Relaxed structures from a DFT study of the aqueous equilibrium [Au(H2O)4]³⁺ + NO3⁻ ⇌ [Au(NO3)(H2O)3]²⁺ + H2O; ligand, in any protonation state: nitrate

They can include metastable forms and fragments. Learned potentials proposed many of the starting structures.

A dissolved species (1 Au, 6 H, 1 N and 6 O atoms, charge +2, singlet), relaxed in B3LYP-D4 in a continuum of water:
14
pbc="F F F"
Au 0.427 0.047 -0.228
O 0.135 0.417 1.694
N -1.161 0.355 2.124
O -1.282 0.569 3.305
O -2.025 0.103 1.315
O 0.405 2.035 -0.595
O 0.837 -0.262 -2.204
O 0.562 -1.935 0.128
H 0.07 2.24 -1.494
H -0.166 2.52 0.038
H 0.127 -0.769 -2.651
H 1.663 -0.777 -2.327
H -0.238 -2.405 -0.19
H 0.645 -2.138 1.085

A dissolved species (1 Au, 6 H, 1 N and 6 O atoms, charge +2, singlet), relaxed in B3LYP-D4 in a continuum of water:
14
pbc="F F F"
Au -0.383 -0.241 -0.14
O 0.01 1.619 -0.693
N 1.058 2.224 -0.058
O 1.241 3.36 -0.419
O 1.676 1.59 0.766
O -1.532 0.412 1.389
O -0.909 -2.136 0.407
O 0.652 -0.905 -1.74
H -0.141 -2.656 0.726
H -1.645 1.387 1.383
H 0.963 -1.829 -1.622
H -1.299 -2.645 -0.335
H 1.447 -0.358 -1.92
H -1.138 0.179 2.257

A dissolved species (1 Au, 6 H, 1 N and 6 O atoms, charge +2, singlet), relaxed in B3LYP-D4 in a continuum of water:
14
pbc="F F F"
Au -0.281 -0.353 -0.063
O -0.994 1.494 -0.097
N -0.063 2.49 -0.021
O 1.103 2.182 0.077
O -0.543 3.595 -0.061
O -0.383 -0.427 -2.078
O -0.304 -0.295 1.957
O 0.364 -2.289 -0.109
H -0.574 0.448 -2.479
H 0.459 -0.741 -2.473
H 0.338 0.357 2.31
H -0.076 -1.16 2.36
H 1.223 -2.402 0.35
H -0.267 -2.9 0.327

A dissolved species with 12 outer waters (1 Au, 30 H, 1 N and 18 O atoms, charge +2, singlet), relaxed in B3LYP-D4 in a continuum of water:
50
pbc="F F F"
Au -1.41 -0.591 0.077
O -3.338 -1.135 0.245
N -4.27 -0.284 -0.186
O -3.932 0.824 -0.573
O -5.406 -0.71 -0.147
O -1.599 -0.663 -1.912
O -1.344 -0.532 2.078
O 0.549 -0.214 -0.103
H -1.185 0.197 -2.353
H -1.123 -1.504 -2.281
H -1.036 0.409 2.399
H -0.693 -1.247 2.445
H 0.825 0.702 0.298
H 1.126 -0.968 0.318
O -0.517 3.279 -0.97
H -0.461 4.21 -1.233
H -1.285 3.214 -0.337
O 1.927 -2.149 0.775
H 1.924 -2.751 -0.023
H 2.856 -1.93 0.952
O -0.346 2.334 5.37
H -0.145 3.262 5.571
H 0.378 1.834 5.781
O 3.267 -2.104 -3.208
H 2.858 -1.223 -3.033
H 4.204 -2.001 -2.98
O -0.675 1.814 2.732
H -0.51 2.023 3.688
H 0.14 2.021 2.225
O 1.935 0.247 -2.595
H 2.588 0.931 -2.375
H 1.515 0.019 -1.74
O -0.542 -2.802 -2.789
H 0.28 -3.088 -2.314
H -0.292 -2.74 -3.724
O 0.213 -2.372 2.898
H 0.668 -2.166 3.729
H 0.918 -2.404 2.207
O 1.175 2.095 0.731
H 0.689 2.663 0.073
H 2.116 2.323 0.669
O 1.762 -3.521 -1.499
H 1.961 -4.47 -1.518
H 2.409 -3.088 -2.124
O -0.593 1.393 -2.963
H 0.35 1.121 -3.028
H -0.599 2.11 -2.28
O -2.447 2.915 0.871
H -1.916 2.55 1.614
H -2.969 2.165 0.539
